Relaxed structures from a DFT study of the reaction Ru(PhEt)(chd)* → Ru(chd)* + PhEt* on Ru(0001) precovered with 5.0 H per nm²

They can include metastable forms and reference structures, such as a clean host or a free molecule. Learned potentials proposed many of the starting structures, and made any amorphous part.

A slab (H8Ru100), relaxed in rev-vdW-DF2 with the first 50 atoms held:
108
Lattice="13.5531 0 0 -6.7765 11.7373 0 0 0 27.5" pbc="T T F"
Ru 0 1.565 6
Ru 2.711 1.565 6
Ru 5.421 1.565 6
Ru 8.132 1.565 6
Ru 10.842 1.565 6
Ru -1.355 3.912 6
Ru 1.355 3.912 6
Ru 4.066 3.912 6
Ru 6.777 3.912 6
Ru 9.487 3.912 6
Ru -2.711 6.26 6
Ru 0 6.26 6
Ru 2.711 6.26 6
Ru 5.421 6.26 6
Ru 8.132 6.26 6
Ru -4.066 8.607 6
Ru -1.355 8.607 6
Ru 1.355 8.607 6
Ru 4.066 8.607 6
Ru 6.776 8.607 6
Ru -5.421 10.955 6
Ru -2.711 10.955 6
Ru 0 10.955 6
Ru 2.711 10.955 6
Ru 5.421 10.955 6
Ru 1.355 0.782 8.138
Ru 4.066 0.782 8.138
Ru 6.777 0.782 8.138
Ru 9.487 0.782 8.138
Ru 12.198 0.782 8.138
Ru 0 3.13 8.138
Ru 2.711 3.13 8.138
Ru 5.421 3.13 8.138
Ru 8.132 3.13 8.138
Ru 10.843 3.13 8.138
Ru -1.355 5.477 8.138
Ru 1.355 5.477 8.138
Ru 4.066 5.477 8.138
Ru 6.777 5.477 8.138
Ru 9.487 5.477 8.138
Ru -2.711 7.825 8.138
Ru 0 7.825 8.138
Ru 2.711 7.825 8.138
Ru 5.421 7.825 8.138
Ru 8.132 7.825 8.138
Ru -4.066 10.172 8.138
Ru -1.355 10.172 8.138
Ru 1.355 10.172 8.138
Ru 4.066 10.172 8.138
Ru 6.777 10.172 8.138
Ru 0.002 1.566 10.26
Ru 2.709 1.563 10.277
Ru 5.414 1.565 10.261
Ru 8.128 1.567 10.271
Ru 10.846 1.564 10.271
Ru -1.353 3.912 10.273
Ru 1.351 3.915 10.268
Ru 4.066 3.915 10.283
Ru 6.78 3.914 10.271
Ru 9.487 3.916 10.272
Ru -2.709 6.254 10.266
Ru 0.003 6.257 10.272
Ru 2.707 6.257 10.255
Ru 5.421 6.254 10.267
Ru 8.138 6.258 10.256
Ru -4.064 8.605 10.28
Ru -1.355 8.607 10.275
Ru 1.358 8.605 10.27
Ru 4.067 8.607 10.273
Ru 6.779 8.604 10.275
Ru -5.421 10.954 10.264
Ru -2.706 10.95 10.259
Ru 0.002 10.959 10.261
Ru 2.708 10.955 10.278
Ru 5.418 10.956 10.271
Ru 1.34 0.785 12.332
Ru 4.058 0.776 12.35
Ru 6.769 0.79 12.345
Ru -0.002 3.128 12.332
Ru 8.15 3.133 12.336
Ru 10.84 3.144 12.336
Ru -1.349 5.474 12.331
Ru 1.354 5.479 12.33
Ru 6.788 5.495 12.35
Ru 9.49 5.476 12.33
Ru 0.001 7.812 12.336
Ru -1.341 10.168 12.349
Ru 9.486 0.823 12.376
Ru 12.218 0.808 12.352
Ru 2.683 3.125 12.352
Ru 5.441 3.119 12.375
Ru 4.053 5.508 12.351
Ru -2.693 7.797 12.354
Ru 2.7 7.8 12.351
Ru 5.43 7.799 12.353
Ru 8.133 7.789 12.354
Ru -4.061 10.19 12.373
Ru 1.32 10.151 12.375
Ru 4.082 10.161 12.402
Ru 6.794 10.175 12.371
H 8.095 0.019 13.417
H 10.857 0.038 13.414
H 4.068 2.326 13.42
H 5.44 4.703 13.411
H -5.405 9.414 13.423
H -2.688 9.404 13.417
H 2.683 9.359 13.417
H 5.429 9.387 13.429
